Relaxed structures from a DFT study of the reaction Si-C + NH3 → Si-NH2 + H-C of one molecule with one Si-C bond in organosilicate glass (SiCOH) with CH2 as a quarter of its bridges (modelled as Si32C16O48H32)

They can include metastable forms, forms that only their symmetry keeps from distorting, and reference structures, such as a clean host or a free molecule. Many lattices were held, and may come from another functional. Learned potentials proposed many of the starting structures, and made any amorphous part.

A cell of the film after the reaction (16 C, 35 H, 1 N, 48 O and 32 Si atoms), relaxed in r2SCAN+rVV10:
132
Lattice="11.8382 0.1619 0.2626 0.1612 11.999 0.07 0.2624 0.0721 12.0268" pbc="T T T"
O 8.334 4.067 0.543
O 4.87 1.459 0.729
H 1.494 0.824 0.848
O 2.802 9.769 0.865
O 8.608 6.617 0.978
Si 9.035 8.192 1.121
H 7.695 11.77 1.069
H 4.133 3.935 1.3
Si 6.294 9.822 1.407
H 11.265 8.647 1.596
O 7.627 8.896 1.596
H 7.408 2.633 1.71
Si 8.176 5.228 1.7
C 6.912 11.514 1.793
Si 5.728 1.01 2.054
H 1.083 4.92 2.086
N 10.427 8.394 2.103
O 6.64 5.232 2.241
C 4.098 4.158 2.375
H 3.917 5.244 2.449
O 5.017 9.492 2.391
Si 3.386 9.678 2.377
H 2.793 7.382 2.506
C 6.752 2.431 2.559
H 7.453 11.343 2.741
O 2.42 1.765 2.795
H 0.263 3.517 2.776
H 10.238 4.666 2.872
H 1.45 8.433 2.905
Si 5.846 3.992 3.042
C 1.034 4.273 2.972
H 10.662 7.947 2.976
C 2.514 8.249 3.124
O 2.901 11.068 3.069
Si 2.654 3.356 3.204
C 9.222 4.899 3.21
O 4.751 0.7 3.337
H 8.072 7.857 3.313
H 7.401 2.12 3.384
Si 3.154 0.517 3.583
H 8.845 3.973 3.667
C 8.645 7.858 4.237
H 9.327 8.709 4.211
Si 0.597 5.252 4.484
Si 9.446 6.209 4.553
O 11.089 6.347 4.654
O 3.027 3.359 4.8
O 1.849 6.206 4.849
C 5.995 4.244 4.904
Si 2.571 7.654 4.854
H 7.066 1.078 5.046
H 6.921 4.828 5.012
H 7.888 8.075 4.986
H 5.193 4.932 5.213
O 4.114 7.465 5.342
H 1.619 0.486 5.428
C 2.706 0.629 5.352
H 8.396 10.616 5.61
O 0.369 4.203 5.705
H 8.348 2.065 5.76
O 1.791 8.629 5.889
C 7.368 1.606 5.962
Si 3.155 2.279 6.016
O 8.798 5.807 6.029
H 3.329 11.818 5.987
H 9.772 11.532 6.176
Si 6.132 2.961 6.266
O 6.506 7.155 6.377
C 8.9 10.955 6.528
O 4.669 2.303 6.579
Si 5.061 7.845 6.588
O 5.167 9.454 6.733
O 11.126 9.113 6.936
Si 7.947 6.769 7.042
Si 7.587 0.252 7.21
O 2.135 2.811 7.165
Si 1.025 3.984 7.162
Si 0.835 8.933 7.157
O 8.734 8.143 7.334
Si 9.62 9.5 7.434
O 6.273 11.623 7.573
O 6.617 3.687 7.655
O 1.726 5.352 7.695
O 1.194 10.426 7.682
Si 5.143 10.552 7.937
O 4.405 7.296 7.951
O 3.687 11.235 8.07
O 1.079 7.816 8.327
O 11.665 3.748 8.429
O 7.649 5.98 8.421
O 8.141 0.848 8.64
Si 2.213 11.086 8.77
Si 6.741 4.707 8.884
Si 1.496 6.361 8.954
O 9.733 9.918 8.995
O 1.563 0.579 9.14
O 5.246 5.191 9.32
H 3.8 2.436 9.422
Si 4.456 6.598 9.405
O 5.437 9.863 9.356
O 2.895 6.431 9.813
Si 11.598 4.015 10.033
H 11.081 6.327 10.141
O 7.638 8.74 10.116
H 2.873 9.113 10.087
Si 7.722 0.729 10.204
O 7.439 4.049 10.175
C 2.244 9.995 10.245
C 12.033 5.809 10.332
O 6.129 0.936 10.357
H 1.221 9.631 10.415
Si 8.881 9.771 10.361
Si 1.79 1.528 10.479
C 3.527 2.235 10.469
O 0.725 2.774 10.503
O 10.069 3.792 10.465
O 5.247 7.531 10.47
Si 6.071 8.926 10.492
O 8.325 11.248 10.795
H 3.532 3.207 10.979
O 8.454 1.85 11.137
Si 8.636 3.474 11.097
H 0.446 5.834 11.121
H 10.576 8.289 11.089
Si 4.764 1.091 11.228
O 4.26 11.613 11.363
C 9.972 9.043 11.613
Si 2.817 10.932 11.711
C 1.52 0.381 11.934
O 5.99 9.59 11.945
H 10.674 9.821 11.944
H 0.463 0.084 11.972

A cell of the film after the gas was taken out (16 C, 32 H, 48 O and 32 Si atoms), relaxed in r2SCAN+rVV10:
128
Lattice="11.8382 0.1619 0.2626 0.1612 11.999 0.07 0.2624 0.0721 12.0268" pbc="T T T"
C 9.378 9.161 0.277
O 8.008 4.104 0.487
O 4.741 1.471 0.841
H 9.809 10.05 0.758
H 1.341 1.008 0.907
O 8.285 6.647 0.955
O 2.319 9.881 1.015
H 7.376 11.568 1.068
H 4.054 3.899 1.416
Si 8.475 8.146 1.582
Si 5.842 9.734 1.57
Si 7.994 5.215 1.674
H 7.23 2.522 1.761
C 6.637 11.379 1.856
O 6.986 8.661 1.986
Si 5.549 0.93 2.164
H 1.043 4.9 2.172
O 6.55 5.159 2.403
C 4.02 4.1 2.494
H 10.251 4.856 2.468
H 2.45 7.403 2.505
O 4.532 9.55 2.506
Si 2.915 9.714 2.508
H 3.854 5.187 2.596
C 6.632 2.323 2.657
H 0.187 3.501 2.839
H 7.229 11.195 2.77
O 2.271 1.741 2.928
C 0.971 4.239 3.045
C 9.288 4.997 2.979
H 10.496 8.35 2.954
H 1.05 8.31 3.06
Si 5.761 3.903 3.159
C 9.454 8.075 3.172
C 2.138 8.211 3.184
Si 2.566 3.321 3.312
O 2.509 11.072 3.296
O 4.542 0.581 3.416
H 7.328 2.023 3.446
H 9.115 4.086 3.569
Si 2.947 0.483 3.738
H 9.07 8.862 3.837
Si 9.572 6.464 4.112
Si 0.552 5.212 4.551
O 11.119 6.363 4.635
O 2.937 3.34 4.91
Si 2.405 7.627 4.894
C 5.963 4.14 5.01
O 1.83 6.118 4.962
H 6.802 0.796 5.13
H 6.937 4.653 5.082
O 3.98 7.567 5.3
H 5.218 4.876 5.351
O 8.602 6.433 5.436
C 2.57 0.633 5.522
H 1.488 0.469 5.629
H 8.159 1.814 5.633
O 0.243 4.186 5.78
O 1.641 8.601 5.935
H 8.793 10.638 5.87
C 7.199 1.391 5.964
H 3.221 11.825 6.137
Si 3.034 2.288 6.152
O 6.449 7.715 6.158
Si 6.051 2.811 6.32
Si 4.909 8.002 6.54
O 4.555 2.272 6.704
Si 7.824 7.06 6.713
H 9.906 11.633 6.778
O 4.667 9.567 6.869
C 9.023 10.983 6.89
Si 0.895 4.031 7.249
Si 7.51 0.17 7.325
O 2.018 2.867 7.287
Si 0.859 8.973 7.289
O 11.114 9.089 7.256
O 8.683 8.211 7.439
O 6.667 3.457 7.687
O 1.589 5.424 7.712
O 1.252 10.497 7.699
O 6.244 11.448 7.678
O 7.484 5.943 7.831
Si 9.629 9.476 7.787
O 4.512 7.176 7.867
Si 4.977 10.577 8.103
O 3.653 11.461 8.369
O 1.254 7.913 8.462
O 11.537 3.862 8.553
O 7.975 0.883 8.722
Si 6.819 4.716 8.659
Si 2.115 11.216 8.883
Si 1.528 6.401 9.01
O 1.393 0.696 9.21
O 5.346 5.116 9.228
Si 4.526 6.504 9.333
H 3.843 2.276 9.431
O 9.76 9.676 9.406
O 5.29 9.778 9.46
O 2.976 6.317 9.769
O 7.754 4.325 9.91
Si 11.595 4.158 10.159
H 11.119 6.525 10.22
H 2.657 9.234 10.23
Si 7.62 0.748 10.29
C 12.037 5.95 10.415
O 5.279 7.406 10.446
O 7.539 8.823 10.407
C 2.033 10.126 10.35
O 6.027 0.76 10.53
Si 1.749 1.648 10.522
C 3.534 2.19 10.482
O 0.857 3.009 10.542
H 0.996 9.782 10.465
Si 5.937 8.872 10.616
Si 8.817 9.78 10.733
O 10.169 3.806 10.802
H 3.606 3.199 10.909
O 8.368 11.339 10.925
O 8.285 1.987 11.093
Si 8.604 3.58 11.057
H 0.475 5.975 11.199
Si 4.655 1.029 11.36
O 4.074 11.596 11.607
Si 2.552 11.042 11.841
H 0.283 0.348 11.995
C 1.358 0.57 11.994
H 10.499 8.597 12.034
O 5.647 9.457 12.078

A cell of the film with the gas or its products, at a minimum along the reaction's path (16 C, 35 H, 1 N, 48 O and 32 Si atoms), relaxed in r2SCAN+rVV10:
132
Lattice="11.7516 0.0653 0.281 0.067 12.158 -0.0849 0.2799 -0.0834 11.991" pbc="T T T"
O 7.239 6.031 0.131
H 4.777 7.989 0.145
H 5.2 3.301 0.15
C 4.577 11.922 0.352
O 2.051 0.608 0.477
Si 2.792 6.559 0.542
C 4.562 7.066 0.702
Si 8.138 7.24 0.739
H 4.673 0.804 0.757
C 5.274 4.073 0.929
O 7.269 10.436 0.887
Si 1.777 2.096 0.993
O 1.715 7.637 1.149
O 0.143 10.922 1.154
O 2.686 5.2 1.455
O 9.427 6.672 1.54
H 6.125 3.795 1.566
Si 10.293 11.189 1.571
H 9.396 1.35 1.808
O 0.362 2.165 1.758
H 4.747 7.279 1.76
O 7.16 8.001 1.814
Si 4.208 11.068 1.928
O 2.965 2.635 1.979
Si 3.735 4.07 1.974
O 2.686 10.547 2.028
Si 6.722 9.531 2.119
O 5.133 9.734 2.191
O 9.745 9.903 2.439
Si 1.138 10.745 2.448
C 9.832 0.631 2.514
Si 1.138 7.787 2.664
Si 10.021 6.54 3.057
O 11.606 6.88 3.097
O 0.692 9.292 3.057
O 4.569 12.099 3.121
H 9.075 0.445 3.288
Si 11.365 1.421 3.263
O 4.162 4.403 3.515
O 9.808 4.989 3.52
O 7.413 9.912 3.542
C 0.748 0.012 3.657
O 2.356 7.404 3.661
Si 8.982 9.48 3.81
H 1.692 0.485 3.959
C 9.108 7.677 4.201
H 8.082 7.294 4.281
H 0.454 2.891 4.515
H 0.373 11.801 4.509
Si 4.614 0.489 4.699
O 4.19 2.057 4.716
C 11.157 2.635 4.665
H 4.959 6.817 4.695
Si 4.712 3.572 4.786
O 6.343 3.581 4.813
H 7.05 0.775 4.921
Si 10.142 4.159 4.884
O 9.515 10.384 5.052
Si 2.609 7.118 5.231
H 9.581 7.547 5.184
H 6.572 11.352 5.391
C 6.266 0.265 5.493
O 3.553 11.888 5.529
H 10.939 2.034 5.56
O 1.792 5.747 5.55
C 4.402 7.021 5.622
O 8.777 3.76 5.668
O 10.929 5.235 5.843
H 4.73 8.004 5.984
Si 7.241 3.844 6.178
O 4.258 4.269 6.177
O 1.97 8.283 6.189
H 7.193 6.321 6.347
Si 0.519 5.32 6.455
Si 10.114 10.182 6.542
O 11.163 8.948 6.557
Si 4.866 5.67 6.803
C 6.731 5.491 6.897
O 10.907 11.557 6.915
O 2.055 1.488 6.99
O 0.895 3.867 7.04
Si 3.157 0.313 7.092
Si 6.17 0.905 7.236
Si 0.666 8.319 7.158
H 7.9 9.428 7.319
C 6.93 2.571 7.511
O 4.577 0.876 7.665
Si 0.978 2.442 7.73
C 0.279 6.612 7.756
C 8.786 9.867 7.798
H 7.08 5.553 7.936
O 2.646 11.25 7.893
O 11.257 1.815 7.954
H 7.908 2.383 7.98
O 6.958 12.019 8.208
H 6.321 3.053 8.291
O 4.153 5.877 8.259
Si 10.877 0.301 8.354
O 0.945 9.316 8.411
H 11.021 6.628 8.464
H 9.181 9.097 8.476
H 0.984 6.389 8.568
Si 8.27 11.314 8.832
H 4.315 10.728 8.914
O 9.403 0.255 9.016
Si 1.53 10.73 8.98
O 0.301 11.804 9.004
O 1.377 2.622 9.269
H 5.533 11.61 9.552
O 3.746 3.684 9.717
Si 4.038 5.285 9.771
N 4.749 11.006 9.794
O 3.359 1.125 10.23
Si 2.669 2.586 10.229
H 5.143 10.177 10.236
H 2.545 7.155 10.273
O 7.913 10.824 10.343
O 5.507 5.47 10.466
H 8.372 8.014 10.475
H 1.758 5.62 10.642
C 2.707 6.166 10.729
H 2.784 9.611 10.706
C 2.246 10.568 10.654
H 9.989 8.187 11.153
Si 3.401 11.963 11.178
C 8.922 8.329 11.372
H 1.411 10.493 11.357
O 2.101 3.002 11.687
Si 8.602 10.141 11.654
H 5.801 11.496 11.923
Si 5.917 5.605 12.057
O 9.951 10.954 12.057

A cell of the film with the gas or its products, at a minimum along the reaction's path (16 C, 35 H, 1 N, 48 O and 32 Si atoms), relaxed in r2SCAN+rVV10:
132
Lattice="11.7516 0.0653 0.281 0.067 12.158 -0.0849 0.2799 -0.0834 11.991" pbc="T T T"
H 5.096 3.41 0.139
H 4.754 8.09 0.122
O 7.203 6.095 0.158
C 4.516 11.744 0.155
H 5.13 0.444 0.309
Si 2.769 6.694 0.54
O 1.951 0.735 0.623
C 4.539 7.184 0.705
Si 8.11 7.306 0.752
C 5.204 4.173 0.924
O 7.227 10.512 0.893
Si 1.662 2.267 1.054
O 0.126 10.963 1.125
O 1.688 7.765 1.151
H 6.059 3.868 1.542
O 2.642 5.334 1.456
O 9.407 6.735 1.54
Si 10.272 11.219 1.557
H 9.341 1.367 1.802
O 0.244 2.309 1.795
H 4.725 7.401 1.761
O 7.144 8.074 1.834
Si 4.191 11.109 1.866
O 2.862 2.796 2.008
Si 3.682 4.205 1.988
O 2.662 10.607 1.988
Si 6.712 9.605 2.139
O 5.126 9.818 2.258
O 9.745 9.932 2.439
Si 1.118 10.817 2.429
C 9.791 0.656 2.508
Si 1.12 7.879 2.673
O 4.451 0.09 3.063
Si 10.012 6.597 3.053
O 11.591 6.967 3.094
O 0.681 9.383 3.083
H 9.031 0.448 3.274
Si 11.291 1.481 3.277
O 4.129 4.513 3.529
O 9.827 5.039 3.504
C 0.733 0.1 3.621
O 7.426 9.982 3.552
O 2.344 7.484 3.657
Si 8.986 9.519 3.817
H 1.677 0.597 3.883
C 9.09 7.715 4.205
H 8.062 7.336 4.28
H 0.403 11.889 4.493
Si 4.583 0.564 4.599
H 0.377 2.866 4.592
O 4.148 2.131 4.653
C 11.072 2.656 4.703
H 4.966 6.81 4.692
Si 4.673 3.639 4.777
O 6.302 3.65 4.813
H 7.028 0.839 4.854
Si 10.117 4.221 4.885
O 9.539 10.401 5.066
Si 2.612 7.159 5.217
H 9.56 7.58 5.189
H 6.536 11.405 5.27
C 6.232 0.318 5.401
O 3.547 11.943 5.448
O 1.785 5.788 5.514
H 10.8 2.056 5.583
C 4.404 7.039 5.609
O 8.734 3.869 5.653
O 10.922 5.285 5.841
H 4.745 8.023 5.958
Si 7.205 3.882 6.181
O 4.215 4.299 6.187
O 2 8.31 6.207
Si 0.528 5.347 6.434
H 7.167 6.347 6.44
O 11.194 8.957 6.577
Si 10.139 10.188 6.556
Si 4.828 5.697 6.816
O 10.935 11.565 6.92
Si 3.178 0.322 7.042
O 2.057 1.49 6.981
O 0.899 3.871 6.969
C 6.684 5.503 6.951
Si 6.166 0.898 7.18
Si 0.7 8.337 7.18
H 7.947 9.391 7.351
C 6.948 2.556 7.471
O 4.58 0.91 7.618
Si 0.985 2.462 7.696
C 0.322 6.62 7.763
C 8.82 9.865 7.818
O 2.695 11.255 7.848
H 7.945 2.357 7.896
O 11.264 1.83 7.958
H 7.015 5.523 7.998
O 6.964 11.985 8.109
H 6.37 3.007 8.293
O 4.094 5.922 8.259
Si 10.893 0.312 8.358
O 0.992 9.336 8.432
H 11.076 6.629 8.496
H 4.628 9.07 8.531
H 9.238 9.123 8.513
H 1.048 6.385 8.553
Si 8.26 11.33 8.808
Si 1.591 10.768 8.946
O 9.413 0.257 9.011
O 0.344 11.828 8.992
O 1.384 2.703 9.231
H 5.635 7.985 9.236
N 5.166 8.88 9.376
H 5.885 9.601 9.432
O 3.718 3.782 9.807
Si 4 5.39 9.795
O 3.302 1.218 10.331
Si 2.618 2.689 10.255
H 2.565 7.293 10.274
O 7.876 10.873 10.325
O 5.477 5.593 10.466
H 8.306 8.067 10.487
H 3.158 9.868 10.506
H 1.715 5.782 10.641
C 2.38 10.644 10.589
C 2.68 6.298 10.732
H 9.933 8.254 11.139
H 1.643 10.287 11.32
Si 3.136 -0.022 11.416
C 8.869 8.389 11.375
Si 8.549 10.202 11.648
H 5.314 10.899 11.554
O 1.974 3.083 11.691
Si 5.875 5.709 12.065
O 9.913 10.993 12.052

A cell of the film with the gas or its products, at a minimum along the reaction's path (16 C, 35 H, 1 N, 48 O and 32 Si atoms), relaxed in r2SCAN+rVV10:
132
Lattice="11.7516 0.0653 0.281 0.067 12.158 -0.0849 0.2799 -0.0834 11.991" pbc="T T T"
Si 2.865 6.581 0.366
H 5.651 0.083 0.543
O 2.362 0.705 0.492
C 4.641 7.05 0.459
Si 8.183 7.139 0.564
C 5.308 4.037 0.753
O 7.315 10.312 0.795
Si 1.802 2.132 1.013
O 1.791 7.647 0.99
O 0.183 10.96 1.125
O 2.792 5.251 1.328
H 6.175 3.732 1.354
O 9.445 6.54 1.384
C 5.224 0.246 1.524
H 4.622 1.156 1.531
H 4.85 7.258 1.512
Si 10.322 11.14 1.559
O 0.39 1.984 1.741
O 7.191 7.859 1.656
O 2.782 10.628 1.729
H 9.403 1.285 1.912
Si 3.819 4.113 1.861
O 2.942 2.747 1.973
Si 6.737 9.38 1.979
O 5.148 9.583 2.036
Si 4.317 10.993 2.138
H 6.054 0.4 2.228
Si 1.269 10.733 2.337
O 9.809 9.801 2.362
Si 1.203 7.741 2.504
C 9.851 0.535 2.578
Si 10.061 6.456 2.893
O 11.631 6.882 2.897
O 0.867 9.265 2.925
Si 11.409 1.303 3.295
O 9.888 4.889 3.333
H 9.116 0.32 3.364
O 4.345 4.37 3.383
O 7.411 9.76 3.409
O 2.384 7.265 3.504
C 0.929 12.088 3.55
Si 8.982 9.37 3.695
O 4.266 11.378 3.702
H 1.779 0.458 3.926
C 9.149 7.568 4.068
H 8.133 7.168 4.182
O 4.287 1.889 4.342
H 0.52 2.875 4.444
H 0.558 11.643 4.483
C 11.226 2.6 4.625
Si 4.798 3.397 4.598
H 4.943 6.725 4.575
O 6.418 3.362 4.735
Si 10.176 4.119 4.742
Si 4.482 0.355 4.875
O 9.441 10.325 4.923
H 9.654 7.441 5.035
H 6.92 0.584 5.066
Si 2.599 7.032 5.089
O 1.773 5.678 5.45
O 8.819 3.727 5.537
C 4.379 6.877 5.506
H 11.016 2.059 5.558
O 10.895 5.294 5.638
C 6.123 0.154 5.686
H 6.378 11.233 5.665
O 3.274 0.065 5.896
H 4.731 7.821 5.942
O 4.265 4.053 5.987
O 1.923 8.239 5.968
Si 7.293 3.718 6.09
H 7.12 6.188 6.195
Si 0.443 5.349 6.309
Si 10.026 10.22 6.421
O 11.143 9.048 6.45
Si 4.82 5.471 6.633
O 10.733 11.659 6.737
C 6.688 5.351 6.76
O 0.691 3.887 6.913
Si 0.651 8.336 6.973
H 7.798 9.497 7.141
Si 3.111 0.531 7.422
Si 6.115 0.906 7.385
O 1.985 1.68 7.4
C 7.1 2.474 7.477
H 8.121 2.153 7.739
C 8.686 9.88 7.662
Si 0.747 2.602 7.826
H 7.016 5.46 7.802
O 4.562 1.1 7.891
C 11.956 6.72 7.865
O 11.103 1.857 7.952
O 4.074 5.659 8.073
O 2.693 11.332 8.063
Si 10.742 0.313 8.23
O 1.021 9.289 8.228
H 10.937 6.701 8.269
H 9.039 9.057 8.298
H 6.745 3.029 8.359
H 0.887 6.422 8.414
O 6.806 11.973 8.361
Si 8.187 11.267 8.796
O 9.291 0.243 8.927
Si 1.44 10.708 8.882
O 11.923 11.796 9.085
O 0.955 3.077 9.356
Si 3.978 5.201 9.626
O 3.543 3.631 9.715
O 2.662 1.174 10.029
H 2.656 7.205 10.116
H 4.642 10.642 10.142
Si 2.288 2.738 10.204
O 5.478 5.338 10.264
H 8.599 7.99 10.325
O 7.979 10.715 10.296
H 1.732 5.748 10.472
H 5.344 12.081 10.486
C 2.727 6.203 10.566
C 1.928 10.6 10.618
N 4.582 11.461 10.738
H 2.504 9.699 10.858
Si 3.004 12.053 10.961
H 10.147 8.138 11.158
C 9.064 8.268 11.28
H 1.043 10.589 11.251
Si 8.683 10.062 11.596
O 1.919 3.047 11.738
Si 5.951 5.548 11.832
O 7.557 5.89 11.862
H 5.155 7.879 11.884
H 5.452 3.18 11.975
O 9.991 10.932 12.038

A cell of the film after the reaction (16 C, 35 H, 1 N, 48 O and 32 Si atoms), relaxed in r2SCAN+rVV10:
132
Lattice="11.7516 0.0653 0.281 0.067 12.158 -0.0849 0.2799 -0.0834 11.991" pbc="T T T"
Si 2.863 6.578 0.364
H 5.667 0.074 0.549
O 2.38 0.707 0.483
C 4.639 7.046 0.454
Si 8.177 7.134 0.566
C 5.3 4.029 0.736
O 7.314 10.306 0.801
Si 1.808 2.128 1.009
O 1.791 7.644 0.99
O 0.185 10.962 1.12
H 6.168 3.708 1.324
O 2.79 5.249 1.327
O 9.441 6.539 1.384
C 5.238 0.238 1.529
H 4.646 1.153 1.541
H 4.849 7.253 1.507
Si 10.323 11.14 1.558
O 0.396 1.974 1.734
O 7.186 7.852 1.66
O 2.783 10.632 1.729
H 9.405 1.287 1.903
Si 3.821 4.111 1.855
O 2.941 2.747 1.976
Si 6.734 9.374 1.985
O 5.145 9.578 2.043
Si 4.318 10.992 2.14
H 6.07 0.378 2.236
Si 1.269 10.733 2.335
O 9.813 9.806 2.37
Si 1.201 7.739 2.502
C 9.851 0.538 2.571
Si 10.058 6.457 2.893
O 11.628 6.881 2.894
O 0.867 9.264 2.921
Si 11.409 1.303 3.292
O 9.884 4.892 3.336
H 9.113 0.325 3.355
O 4.359 4.371 3.372
O 7.41 9.756 3.412
O 2.378 7.261 3.506
C 0.921 12.083 3.552
Si 8.982 9.373 3.701
O 4.267 11.381 3.703
H 1.769 0.448 3.943
C 9.151 7.571 4.07
H 8.134 7.171 4.187
O 4.297 1.893 4.34
H 0.523 2.888 4.424
H 0.538 11.632 4.478
C 11.23 2.605 4.617
Si 4.806 3.401 4.592
H 4.947 6.77 4.586
O 6.426 3.362 4.735
Si 10.177 4.12 4.745
Si 4.484 0.358 4.873
O 9.433 10.329 4.932
H 9.658 7.441 5.035
H 6.922 0.581 5.073
Si 2.594 7.036 5.092
O 8.824 3.727 5.546
O 1.775 5.679 5.459
C 4.374 6.896 5.515
H 11.035 2.065 5.555
O 10.897 5.296 5.638
C 6.122 0.155 5.689
H 6.375 11.233 5.672
O 3.273 0.073 5.891
O 4.27 4.064 5.977
H 4.705 7.839 5.971
O 1.91 8.243 5.966
Si 7.295 3.722 6.092
H 7.122 6.191 6.184
Si 0.442 5.348 6.313
Si 10.019 10.214 6.43
O 11.126 9.032 6.451
Si 4.821 5.481 6.628
C 6.69 5.358 6.755
O 10.738 11.644 6.754
O 0.685 3.884 6.915
Si 0.641 8.336 6.975
H 7.793 9.486 7.156
Si 3.107 0.53 7.418
Si 6.112 0.908 7.388
O 1.975 1.674 7.396
C 7.094 2.48 7.481
C 8.679 9.877 7.672
H 8.113 2.163 7.753
Si 0.739 2.597 7.826
H 7.019 5.475 7.795
O 4.557 1.1 7.89
C 11.958 6.718 7.871
O 11.095 1.852 7.953
O 4.072 5.663 8.068
O 2.691 11.325 8.052
Si 10.743 0.308 8.242
O 1.002 9.298 8.225
H 10.942 6.694 8.283
H 9.039 9.059 8.312
H 6.73 3.036 8.358
H 0.896 6.422 8.414
O 6.806 11.979 8.366
Si 8.182 11.266 8.804
O 9.292 0.236 8.94
Si 1.441 10.709 8.883
O 11.93 11.805 9.103
O 0.949 3.071 9.356
Si 3.973 5.203 9.62
O 3.538 3.632 9.704
O 2.661 1.172 10.019
H 2.64 7.201 10.117
H 4.679 10.677 10.113
Si 2.287 2.736 10.198
O 5.474 5.34 10.257
H 8.586 7.985 10.328
O 7.97 10.714 10.303
H 1.727 5.738 10.477
H 5.29 -0.039 10.575
C 2.721 6.198 10.565
C 1.954 10.592 10.611
N 4.603 11.482 10.725
H 2.549 9.698 10.828
Si 3.019 12.055 10.952
H 10.137 8.13 11.156
C 9.054 8.263 11.281
H 1.082 10.562 11.262
Si 8.678 10.057 11.599
O 1.925 3.044 11.735
Si 5.946 5.544 11.826
O 7.553 5.884 11.863
H 5.152 7.875 11.879
H 5.426 3.181 11.952
O 9.988 10.924 12.039

A cell of the film with the gas or its products, at a minimum along the reaction's path (16 C, 35 H, 1 N, 48 O and 32 Si atoms), relaxed in r2SCAN+rVV10:
132
Lattice="11.7516 0.0653 0.281 0.067 12.158 -0.0849 0.2799 -0.0834 11.991" pbc="T T T"
H 5.136 3.317 0.117
H 4.768 8.009 0.114
C 4.523 11.662 0.126
H 5.113 0.38 0.297
Si 2.766 6.601 0.499
O 1.951 0.641 0.577
C 4.539 7.091 0.672
Si 8.115 7.225 0.72
C 5.222 4.088 0.896
O 7.23 10.425 0.863
Si 1.666 2.174 1.011
O 1.683 7.671 1.108
O 0.129 10.879 1.092
O 2.645 5.236 1.407
H 6.072 3.801 1.529
O 9.4 6.636 1.515
Si 10.275 11.142 1.529
H 4.719 7.3 1.732
H 9.342 1.287 1.783
O 0.253 2.219 1.763
O 7.143 7.986 1.8
Si 4.195 11.021 1.834
Si 3.69 4.112 1.946
O 2.876 2.699 1.955
O 2.665 10.524 1.953
Si 6.714 9.518 2.107
O 5.126 9.727 2.22
O 9.746 9.852 2.405
Si 1.12 10.731 2.397
C 9.797 0.576 2.486
Si 1.118 7.788 2.632
O 4.461 0.006 3.022
Si 10.008 6.511 3.028
O 0.685 9.293 3.043
O 11.588 6.879 3.057
H 9.041 0.365 3.255
Si 11.299 1.399 3.251
O 4.12 4.428 3.487
O 9.827 4.957 3.491
O 7.425 9.895 3.519
C 0.736 0.011 3.591
O 2.343 7.384 3.612
Si 8.987 9.441 3.784
H 1.681 0.503 3.858
C 9.093 7.638 4.176
H 8.065 7.26 4.258
H 0.392 2.805 4.547
H 0.404 11.797 4.462
Si 4.583 0.481 4.56
O 4.155 2.048 4.611
C 11.088 2.581 4.675
Si 4.676 3.56 4.737
H 4.952 6.762 4.665
H 7.029 0.722 4.842
O 6.303 3.577 4.765
Si 10.107 4.13 4.869
O 9.537 10.331 5.026
Si 2.595 7.077 5.18
H 9.568 7.506 5.158
H 6.504 11.3 5.263
C 6.218 0.217 5.381
O 3.527 11.863 5.388
O 1.759 5.709 5.478
H 10.834 1.978 5.559
O 8.728 3.759 5.627
C 4.383 6.968 5.584
O 10.891 5.194 5.85
H 4.708 7.95 5.952
O 4.209 4.223 6.141
O 1.965 8.241 6.143
Si 7.192 3.798 6.15
Si 0.515 5.273 6.417
H 7.159 6.269 6.385
Si 10.114 10.121 6.526
O 11.162 8.884 6.558
Si 4.827 5.619 6.775
O 2.022 1.417 6.895
C 6.68 5.427 6.901
O 10.915 11.494 6.894
Si 3.146 0.249 6.976
O 0.884 3.805 6.971
Si 0.683 8.269 7.138
Si 6.132 0.821 7.153
H 7.907 9.343 7.294
C 6.893 2.48 7.43
O 4.538 0.832 7.57
Si 0.974 2.376 7.657
C 0.326 6.556 7.736
C 8.78 9.804 7.774
O 2.643 11.197 7.786
O 11.245 1.757 7.944
H 7.875 2.317 7.895
H 7.022 5.436 7.944
O 6.925 11.922 8.1
H 6.301 2.951 8.231
H 9.655 4.714 8.186
O 4.088 5.834 8.219
Si 10.864 0.235 8.335
O 0.979 9.261 8.394
H 1.075 6.328 8.507
H 11.097 6.571 8.504
H 9.185 9.048 8.462
Si 8.222 11.259 8.782
Si 1.567 10.698 8.898
O 9.382 0.187 8.978
N 9.271 4.248 9.007
O 0.31 11.745 8.974
O 1.394 2.572 9.192
H 9.912 3.489 9.233
O 3.711 3.695 9.763
H 9.299 4.908 9.783
Si 4.002 5.3 9.75
Si 2.627 2.594 10.216
H 2.534 7.195 10.228
O 3.332 1.134 10.302
O 7.876 10.791 10.302
O 5.47 5.501 10.435
H 8.372 7.984 10.45
H 3.165 9.791 10.422
C 2.391 10.565 10.53
H 1.719 5.676 10.607
C 2.678 6.207 10.691
H 9.976 8.193 11.159
H 1.673 10.186 11.271
Si 3.217 12.052 11.293
C 8.901 8.311 11.356
H 5.357 10.846 11.521
O 1.969 2.987 11.647
Si 8.555 10.124 11.618
Si 5.882 5.619 12.026
O 9.913 10.925 12.025
O 7.489 5.936 12.099
